Relaxed surfaces of PrNiB (P4/nmm)

Miller indices refer to the conventional cell with roughly a = 3.5 Å, c = 8.5 Å. A slab's termination, or an adsorbate's site, needn't be the most stable one. Unless it was free, the lattice is the bulk crystal's, which may come from another functional.

A (001) slab (4 B, 4 Ni and 4 Pr atoms), relaxed in r2SCAN:
12
Lattice="3.5331 0 0 0 3.5331 0 0 0 29.0321" pbc="T T F"
Pr 2.65 2.65 7.835
B 0.883 0.883 9.208
Ni 2.65 0.883 10.271
Ni 0.883 2.65 10.271
B 2.65 2.65 11.298
Pr 0.883 0.883 12.742
Pr 2.65 2.65 16.29
B 0.883 0.883 17.734
Ni 2.65 0.883 18.761
Ni 0.883 2.65 18.761
B 2.65 2.65 19.824
Pr 0.883 0.883 21.197
